Relaxed surfaces of Mg2RhHfTaO8 (C2)

Miller indices refer to the conventional cell with roughly a = 9.8 Å, b = 6.1 Å, c = 5.2 Å, beta = 98.2°. A slab's termination, or an adsorbate's site, needn't be the most stable one. Unless it was free, the lattice is the bulk crystal's, which may come from another functional.

A (100) slab (3 Hf, 6 Mg, 24 O, 3 Rh and 3 Ta atoms), relaxed in r2SCAN:
39
Lattice="5.1163 0 0 0 6.1427 0 0 0 28.834" pbc="T T F"
Mg 2.081 0.005 8.076
O 1.149 1.622 8.406
O 1.22 4.515 8.423
O 3.92 0.068 8.522
O 3.861 3.027 8.545
Rh 2.098 3.059 9.549
Ta 4.707 1.538 9.602
Hf 4.688 4.614 9.62
O 0.379 0.083 10.636
O 0.403 3.019 10.702
O 3.039 1.63 10.751
O 2.952 4.474 10.798
Mg 2.076 0.002 11.68
Mg 2.57 3.069 12.322
O 1.686 1.394 13.183
O 1.602 4.731 13.208
O 4.28 6.085 13.34
O 4.265 3.138 13.412
Hf 0 1.533 14.417
Ta 0 4.557 14.417
Rh 2.558 6.129 14.417
O 0.851 3.138 15.422
O 0.836 6.085 15.494
O 3.514 4.731 15.626
O 3.43 1.394 15.651
Mg 2.546 3.069 16.512
Mg 3.041 0.002 17.154
O 2.164 4.474 18.036
O 2.078 1.63 18.083
O 4.713 3.019 18.132
O 4.737 0.083 18.198
Ta 0.409 1.538 19.232
Hf 0.428 4.614 19.214
Rh 3.018 3.059 19.285
O 1.196 0.068 20.312
O 1.255 3.027 20.289
O 3.967 1.622 20.428
O 3.896 4.515 20.411
Mg 3.035 0.005 20.758

A (31-1) slab (4 Hf, 8 Mg, 32 O, 4 Rh and 4 Ta atoms), relaxed in r2SCAN with the first 22 atoms held:
52
Lattice="7.3535 0 0 0.6353 7.969 0 0 0 25.1571" pbc="T T F"
O 6.775 5.96 10.704
Ta 1.293 6.703 10.677
Mg 4.895 6.921 11.063
O 7.187 0.509 11.266
Rh 1.605 1.507 11.314
O 3.411 2.437 11.398
Mg 6.291 4.084 11.553
O 4.487 5.076 11.944
Hf 2.558 4.267 11.958
O 0.754 3.219 12.099
O 1.767 6.116 12.46
O 4.574 0.06 12.697
O 5.585 2.784 13.102
O 1.987 1.021 13.303
Ta 3.859 1.763 13.275
Mg 7.461 1.981 13.662
O 3.034 3.539 13.864
Rh 4.805 4.537 13.913
O 6.612 5.467 13.997
Mg 2.139 7.114 14.152
O 7.052 0.137 14.542
Hf 5.759 7.297 14.557
O 6.117 2.069 7.526
O 7.187 4.524 8.04
O 4.778 5.48 7.997
O 3.512 2.991 8.223
Ta 5.332 3.635 8.253
Mg 1.648 3.78 8.579
Rh 6.404 6.241 8.72
O 0.812 7.307 8.838
Mg 3.228 1.24 9.231
Hf 6.673 1.164 9.249
O 1.26 1.962 9.332
O 4.891 0.113 9.438
O 5.81 3.004 9.964
O 2.036 4.995 10.091
O 3.03 7.722 10.51
O 3.936 6.23 14.669
O 4.341 1.196 15.047
O 0.486 3.154 15.221
O 1.417 5.835 15.726
O 5.19 4.069 15.862
Mg 3.161 4.777 15.983
Ta 7.059 4.847 16.024
O 1.706 0.511 16.352
O 6.136 6.567 16.458
Rh 7.913 7.653 16.454
Mg 4.77 2.274 16.672
Hf 1.115 2.312 16.908
O 2.95 3.097 17.061
O 6.559 1.399 17.215
O 7.502 4.079 17.633
